Relaxed structures: Im-3m V(100) on Pm-3m RuAl(100)

1 cell of V(100) on 1 of RuAl(100), with [010] along [010]; the film is strained by +0.0% and +0.0% in the plane and +0.1% along its normal. The learned potential PET-MAD placed the film on the substrate, for up to three pairs of terminations. DFT then relaxed up to 6 Å on each side of the interface, with the rest of the substrate held and the rest of the film rigid, and the same atoms of each slab alone.

The interface (4 Al, 4 Ru and 8 V atoms), relaxed in r2SCAN+rVV10:
16
Lattice="2.9786 0 0 0 2.9786 0 0 0 35.84" pbc="T T F"
Al 1.49 1.49 6.94
Ru 0.001 2.977 8.206
Al 1.49 1.489 9.763
Ru 0 2.978 11.212
Al 1.489 1.49 12.705
Ru 0 0.001 14.208
Al 1.489 1.491 15.639
Ru 2.978 0.003 17.227
V 1.489 1.492 18.614
V 2.978 0.005 20.17
V 1.488 1.501 21.628
V 2.978 0.017 23.133
V 1.489 1.509 24.591
V 2.977 0.019 26.117
V 1.488 1.505 27.615
V 2.975 0.014 28.952

The slab of Pm-3m RuAl(100) alone (4 Al and 4 Ru atoms), relaxed in r2SCAN+rVV10:
8
Lattice="2.9786 0 0 0 2.9786 0 0 0 24" pbc="T T F"
Al 1.49 1.49 6.945
Ru 0.001 2.977 8.211
Al 1.49 1.489 9.768
Ru 0 2.978 11.218
Al 1.489 1.489 12.692
Ru 2.978 0 14.184
Al 1.488 1.489 15.656
Ru 2.978 0 17.055

The strained slab of Im-3m V(100) alone (8 V atoms), relaxed in r2SCAN+rVV10:
8
Lattice="2.9786 0 0 0 2.9786 0 0 0 24" pbc="T T F"
V 1.484 1.517 6.945
V 2.975 0.03 8.248
V 1.486 1.519 9.732
V 2.976 0.032 11.275
V 1.488 1.522 12.721
V 2.976 0.032 14.247
V 1.487 1.518 15.745
V 2.974 0.027 17.081
